Relaxed structures: Pm-3m Sr3BiN(110) on P-4m2 InGaSb2(100) [zincblende (110)]

3 cells of Sr3BiN(110) on 4 of InGaSb2(100), with [1-11] along [010]; the film is strained by +0.1% and −1.5% in the plane and +0.4% along its normal. The learned potential PET-MAD placed the film on the substrate, for up to three pairs of terminations. DFT then relaxed up to 6 Å on each side of the interface, with the rest of the substrate held and the rest of the film rigid, and the same atoms of each slab alone.

The interface (Bi18Ga20In20N18Sb40Sr54), relaxed in r2SCAN+rVV10:
170
Lattice="8.8893 0 0 0 12.7764 0 0 0 57.6" pbc="T T F"
Sb 2.215 4.46 6.753
Sb 6.66 4.46 6.753
Sb 2.215 10.848 6.753
Sb 6.66 10.848 6.753
In 4.438 5.939 7.504
In 8.882 5.939 7.504
In 4.438 12.327 7.504
In 8.882 12.327 7.504
Ga 2.228 3.246 9.136
Ga 6.672 3.246 9.136
Ga 2.228 9.634 9.136
Ga 6.672 9.634 9.136
Sb 0.003 1.752 9.195
Sb 4.448 1.752 9.195
Sb 0.003 8.14 9.195
Sb 4.448 8.14 9.195
In 0 0 11.413
In 4.445 0 11.413
Sb 2.222 4.681 11.413
Sb 6.667 4.681 11.413
In 0 6.388 11.413
In 4.445 6.388 11.413
Sb 2.222 11.069 11.413
Sb 6.667 11.069 11.413
Sb 0 1.708 13.635
Sb 4.445 1.708 13.635
Ga 2.222 3.194 13.635
Ga 6.667 3.194 13.635
Sb 0 8.096 13.635
Sb 4.445 8.096 13.635
Ga 2.222 9.582 13.635
Ga 6.667 9.582 13.635
In 0 0 15.857
In 4.445 0 15.857
Sb 2.222 4.681 15.857
Sb 6.667 4.681 15.857
In 0 6.388 15.857
In 4.445 6.388 15.857
Sb 2.222 11.069 15.857
Sb 6.667 11.069 15.857
Sb 0 1.708 18.08
Sb 4.445 1.708 18.08
Ga 2.222 3.194 18.08
Ga 6.667 3.194 18.08
Sb 0 8.096 18.08
Sb 4.445 8.096 18.08
Ga 2.222 9.582 18.08
Ga 6.667 9.582 18.08
In 0 0 20.302
In 4.445 0 20.302
Sb 2.222 4.681 20.302
Sb 6.667 4.681 20.302
In 0 6.388 20.302
In 4.445 6.388 20.302
Sb 2.222 11.069 20.302
Sb 6.667 11.069 20.302
Ga 2.222 3.132 22.464
Ga 6.693 3.137 22.469
Sb 4.412 8.14 22.515
Sb 8.871 8.117 22.529
Ga 2.186 9.638 22.545
Ga 6.652 9.605 22.527
Sb 0.006 1.627 22.595
Sb 4.463 1.655 22.58
Sb 2.177 4.768 24.578
Sb 6.713 4.819 24.552
In 4.43 6.427 24.726
Sb 6.626 10.993 24.833
In 4.36 12.721 24.844
In 0.044 6.591 24.894
Sb 2.211 10.928 24.884
In 0.007 12.674 24.862
Ga 6.486 2.925 26.301
Ga 2.159 2.898 26.388
Ga 6.776 8.916 26.559
Sb 8.712 1.755 27.112
Sb 4.387 1.635 27.186
Sb 4.482 7.708 27.197
Sb 0.187 7.941 27.358
Ga 2.353 9.737 27.371
Sr 7.821 5.393 29.328
Sr 1.954 0.922 29.507
Sr 4.803 9.807 29.596
Sr 4.394 6.227 30.523
Sr 7.429 1.825 30.578
Sr 1.355 10.283 30.622
N 6.237 4.262 30.894
N 0.312 12.696 31.044
Bi 1.542 4.035 31.08
N 3.233 8.536 31.059
Bi 7.41 8.299 31.222
Bi 4.552 12.618 31.307
Sr 4.553 3.063 32.535
Sr 1.578 7.254 32.612
Sr 7.52 11.53 32.653
Sr 1.556 0.853 32.942
Sr 7.456 5.145 32.855
Sr 4.464 9.408 32.983
Sr 1.653 4.144 34.621
N 3.117 2.022 34.728
Bi 7.545 2.009 34.731
Bi 4.569 6.248 34.735
N 0.16 6.263 34.703
Sr 7.577 8.398 34.661
Sr 4.642 12.7 34.683
Bi 1.601 10.511 34.769
N 6.09 10.53 34.751
Sr 1.634 0.946 36.514
Sr 4.598 3.075 36.514
Sr 7.561 5.205 36.514
Sr 1.634 7.334 36.514
Sr 4.598 9.464 36.514
Sr 7.561 11.593 36.514
Sr 7.561 2.011 38.363
Bi 1.634 4.14 38.363
N 6.079 4.14 38.363
Sr 4.598 6.269 38.363
N 3.116 8.399 38.363
Bi 7.561 8.399 38.363
Sr 1.634 10.528 38.363
N 0.153 12.658 38.363
Bi 4.598 12.658 38.363
Sr 1.634 0.946 40.212
Sr 4.598 3.075 40.212
Sr 7.561 5.205 40.212
Sr 1.634 7.334 40.212
Sr 4.598 9.464 40.212
Sr 7.561 11.593 40.212
N 3.116 2.011 42.062
Bi 7.561 2.011 42.062
Sr 1.634 4.14 42.062
N 0.153 6.269 42.062
Bi 4.598 6.269 42.062
Sr 7.561 8.399 42.062
Bi 1.634 10.528 42.062
N 6.079 10.528 42.062
Sr 4.598 12.658 42.062
Sr 1.634 0.946 43.911
Sr 4.598 3.075 43.911
Sr 7.561 5.205 43.911
Sr 1.634 7.334 43.911
Sr 4.598 9.464 43.911
Sr 7.561 11.593 43.911
Sr 7.561 2.011 45.76
Bi 1.634 4.14 45.76
N 6.079 4.14 45.76
Sr 4.598 6.269 45.76
N 3.116 8.399 45.76
Bi 7.561 8.399 45.76
Sr 1.634 10.528 45.76
N 0.153 12.658 45.76
Bi 4.598 12.658 45.76
Sr 4.495 3 47.448
Sr 1.532 7.259 47.448
Sr 7.458 11.517 47.448
Sr 1.546 0.87 47.779
Sr 7.472 5.128 47.779
Sr 4.509 9.387 47.779
Bi 7.479 1.931 49.318
Bi 4.516 6.19 49.318
Bi 1.553 10.449 49.318
N 3.282 2.14 49.471
N 0.319 6.399 49.471
N 6.246 10.658 49.471
Sr 1.452 4.006 49.56
Sr 7.378 8.265 49.56
Sr 4.415 12.524 49.56
Sr 4.817 3.218 50.862
Sr 1.854 7.477 50.862
Sr 7.78 11.736 50.862
